Relaxed crystal structures

In2TiO3 (Pnma), relaxed in r2SCAN:
{"group": "Pnma", "cell": {"a": 12.19, "b": 3.659, "c": 9.579}, "sites": [["In", "4c", 0.9001, 0.25, 0.6271], ["In", "4c", 0.3475, 0.25, 0.2488], ["Ti", "4c", 0.0978, 0.25, 0.0498], ["O", "4c", 0.9515, 0.25, 0.9392], ["O", "4c", 0.1658, 0.25, 0.2223], ["O", "4c", 0.1989, 0.25, 0.9159]]}

Tl2HfO3 (Cmcm), relaxed in r2SCAN:
{"group": "Cmcm", "cell": {"a": 17.021, "b": 4.239, "c": 6.218}, "sites": [["Tl", "8g", 0.1535, 0.6361, 0.25], ["Hf", "4c", 0, 0.0831, 0.25], ["O", "8e", 0.0818, 0, 0], ["O", "4c", 0, 0.5442, 0.25]]}

Tl2HfO3 (P21/m), relaxed in r2SCAN:
{"group": "P2_1/m", "cell": {"a": 8.464, "b": 3.977, "c": 8.209, "beta": 103.07}, "sites": [["Tl", "2e", 0.196, 0.25, 0.5405], ["Tl", "2e", 0.4475, 0.25, 0.1786], ["Hf", "2e", 0.8891, 0.25, 0.0962], ["O", "2e", 0.074, 0.25, 0.9531], ["O", "2e", 0.9371, 0.25, 0.3384], ["O", "2e", 0.6556, 0.25, 0.0141]]}

Ga2SiO3 (P4/n), relaxed in r2SCAN:
{"group": "P4/n", "origin": 2, "cell": {"a": 12.544, "c": 5.257}, "sites": [["Ga", "8g", 0.7027, 0.3404, 0.1703], ["Ga", "8g", 0.5935, 0.487, 0.3311], ["Si", "8g", 0.3724, 0.3735, 0.1569], ["O", "8g", 0.2493, 0.3996, 0.228], ["O", "8g", 0.4411, 0.452, 0.3455], ["O", "8g", 0.4054, 0.3939, 0.8681]]}

Tl2SiO3 (P4/n), relaxed in r2SCAN:
{"group": "P4/n", "origin": 2, "cell": {"a": 12.685, "c": 6.384}, "sites": [["Tl", "8g", 0.6161, 0.4026, 0.134], ["Tl", "8g", 0.5122, 0.3577, 0.6349], ["Si", "8g", 0.3683, 0.3808, 0.1656], ["O", "8g", 0.2429, 0.3982, 0.2082], ["O", "8g", 0.4368, 0.4489, 0.3328], ["O", "8g", 0.4, 0.4148, 0.9296]]}

Tl2HfO3 (F-43m), relaxed in r2SCAN:
{"group": "F-43m", "cell": {"a": 14.828}, "sites": [["Tl", "16e", 0.1648, 0.1648, 0.1648], ["Tl", "16e", 0.8355, 0.8355, 0.8355], ["Tl", "16e", 0.3979, 0.3979, 0.3979], ["Hf", "24f", 0.1778, 0, 0], ["O", "24f", 0.3058, 0, 0], ["O", "48h", 0.1332, 0.1332, -0.0001]]}

Tl2HfO3 (Cmcm), relaxed in r2SCAN:
{"group": "Cmcm", "cell": {"a": 11.509, "b": 11.541, "c": 3.968}, "sites": [["Tl", "8g", 0.3382, 0.144, 0.25], ["Hf", "4c", 0, 0.1177, 0.25], ["O", "4c", 0, 0.9306, 0.25], ["O", "8g", 0.137, 0.2162, 0.25]]}

Tl2HfO3 (P21/m), relaxed in r2SCAN:
{"group": "P2_1/m", "cell": {"a": 7.385, "b": 3.956, "c": 8.585, "beta": 90.85}, "sites": [["Tl", "2e", 0.0653, 0.25, 0.1828], ["Tl", "2e", 0.7158, 0.25, 0.4918], ["Hf", "2e", 0.3931, 0.25, 0.8691], ["O", "2e", 0.133, 0.25, 0.8931], ["O", "2e", 0.4465, 0.25, 0.6473], ["O", "2e", 0.552, 0.25, 0.0831]]}
